Relaxed surfaces of Ti3WO (Pm-3m)

Miller indices refer to the conventional cell with roughly a = 4.1 Å. A slab's termination, or an adsorbate's site, needn't be the most stable one. Unless it was free, the lattice is the bulk crystal's, which may come from another functional.

A (100) slab (4 O, 12 Ti and 4 W atoms), relaxed in r2SCAN with the first 10 atoms held:
20
Lattice="4.1123 0 0 0 4.1123 0 0 0 29.133" pbc="T T F"
W 0 0 11.482
Ti 2.056 2.056 11.482
Ti 2.056 0 13.538
Ti 0 2.056 13.538
O 2.056 2.056 13.538
W 0 0 15.595
Ti 2.056 2.056 15.595
Ti 2.056 0 17.651
Ti 0 2.056 17.651
O 2.056 2.056 17.651
Ti 2.056 2.056 7.318
W 0 0 7.627
Ti 2.056 0 9.396
Ti 0 2.056 9.396
O 2.056 2.056 9.432
Ti 2.056 2.056 19.673
W 0 0 19.752
Ti 2.056 0 21.592
Ti 0 2.056 21.592
O 2.056 2.056 21.922

A (210) slab (6 O, 18 Ti and 6 W atoms), relaxed in r2SCAN with the first 10 atoms held:
30
Lattice="4.1123 0 0 0 9.1954 0 0 0 24.8549" pbc="T T F"
Ti 2.056 2.759 11.048
W 0 7.356 11.048
Ti 0 0.92 11.968
O 2.056 0.92 11.968
Ti 2.056 5.517 11.968
W 0 3.678 12.887
Ti 2.056 8.276 12.887
Ti 2.056 1.839 13.807
Ti 0 6.437 13.807
O 2.056 6.437 13.807
Ti 2.056 1.048 7.662
W 0 5.346 7.737
O 2.056 8.334 8.194
Ti 2.056 3.75 8.349
Ti 0 8.284 8.448
W 0 1.954 9.118
Ti 2.056 6.449 9.061
Ti 0 4.64 10.129
O 2.056 4.619 10.187
Ti 2.056 9.15 10.178
Ti 2.056 4.496 14.547
W 0 9.118 14.774
Ti 0 2.724 15.611
Ti 2.056 7.06 15.811
O 2.056 2.697 15.855
Ti 2.056 0.67 16.3
W 0 5.476 16.298
Ti 2.056 4.267 17.256
Ti 0 8.015 17.348
O 2.056 8.332 17.505

A (310) slab (8 O, 24 Ti and 8 W atoms), relaxed in r2SCAN with the first 18 atoms held:
40
Lattice="4.1123 0 0 0 13.0042 0 0 0 25.1434" pbc="T T F"
W 0 1.3 10.621
Ti 0 7.803 10.621
O 2.056 7.803 10.621
Ti 2.056 5.852 11.271
Ti 2.056 12.354 11.271
Ti 0 3.901 11.921
O 2.056 3.901 11.921
W 0 10.403 11.921
Ti 2.056 1.951 12.572
Ti 2.056 8.453 12.572
Ti 0 0 13.222
O 2.056 0 13.222
W 0 6.502 13.222
Ti 2.056 4.551 13.872
Ti 2.056 11.054 13.872
W 0 2.601 14.522
Ti 0 9.103 14.522
O 2.056 9.103 14.522
Ti 2.056 10.296 7.494
O 2.056 2.531 8.031
Ti 0 2.861 8.255
W 0 8.94 8.302
Ti 2.056 7.135 8.609
Ti 2.056 0.812 8.966
O 2.056 11.73 9.08
Ti 0 11.612 9.326
W 0 5.317 9.453
Ti 2.056 3.519 9.861
Ti 2.056 9.747 10.091
Ti 2.056 0.539 15.163
Ti 2.056 7.125 15.317
Ti 0 5.247 15.793
O 2.056 5.131 15.946
W 0 11.614 15.982
Ti 2.056 3.143 16.218
Ti 2.056 9.724 16.434
W 0 8.013 16.791
Ti 0 1.244 16.892
O 2.056 1.346 17.239
Ti 2.056 12.329 17.597

A (110) slab (5 O, 15 Ti and 5 W atoms), relaxed in r2SCAN with the first 13 atoms held:
25
Lattice="4.1123 0 0 0 5.8157 0 0 0 29.2792" pbc="T T F"
W 0 0 11.732
Ti 0 2.908 11.732
O 2.056 2.908 11.732
Ti 2.056 1.454 13.186
Ti 2.056 4.362 13.186
Ti 0 0 14.64
O 2.056 0 14.64
W 0 2.908 14.64
Ti 2.056 1.454 16.094
Ti 2.056 4.362 16.094
W 0 0 17.547
Ti 0 2.908 17.547
O 2.056 2.908 17.547
Ti 2.056 1.798 7.861
O 2.056 5.779 8.731
Ti 0 5.636 8.86
W 0 2.664 9.126
Ti 2.056 4.113 9.992
Ti 2.056 1.202 10.482
Ti 2.056 1.202 18.798
Ti 2.056 4.113 19.288
W 0 2.664 20.154
Ti 0 5.636 20.419
O 2.056 5.779 20.548
Ti 2.056 1.798 21.418
